CaMoS2Cl (I-4m2)

The formula and the starting structure were drawn at random, so another structure may well be more stable.

Method
LDA: plane-wave DFT (VASP), gave the structure
PET-OMat-S: machine-learned potential, relaxed for itself

Computing times, on virtual CPUs of a shared server
Method | k-points | One run
LDA (VASP) | 10×10×10 | 5.3 min on 1 CPU
PET-OMat-S | n/a | under 1 s on 1 CPU
One run is the wall time to compute the 5-atom cell from scratch, at fixed geometry with those k-points, plus any analysis of its bands, orbitals and charges, which differs between methods.

The density of states is a broadened average over interpolated bands, and can be 20% or more from the value at the Fermi level itself. The formation energy's elemental references include the S8 molecule.

Structure
The crystal is tetragonal (I-4m2). Its primitive cell in extended XYZ format, in Å:
5
Lattice="0 -3.8222 0 -3.8222 0 0 1.9111 -1.9111 -7.7902" pbc="T T T"
S -1.911 -3.822 -6.582
S -1.911 -3.822 -1.209
Cl 0 -1.911 -3.895
Ca -1.911 -3.822 -3.895
Mo -1.911 -1.911 0

Properties
Formation energy (eV/atom): LDA gives −1.219, PET-OMat-S gives −1.127
Volume per atom (Å³): LDA gives 22.76, PET-OMat-S gives 24.59
Bulk modulus (GPa): PET-OMat-S gives 57
Density of states at E_F (states/eV per atom): LDA gives 0.57

It has no band gap in LDA, and the states at the Fermi level are mainly Mo d.

Stability
At 0 K, LDA in the program GPAW finds a vibration that is very soft or unstable.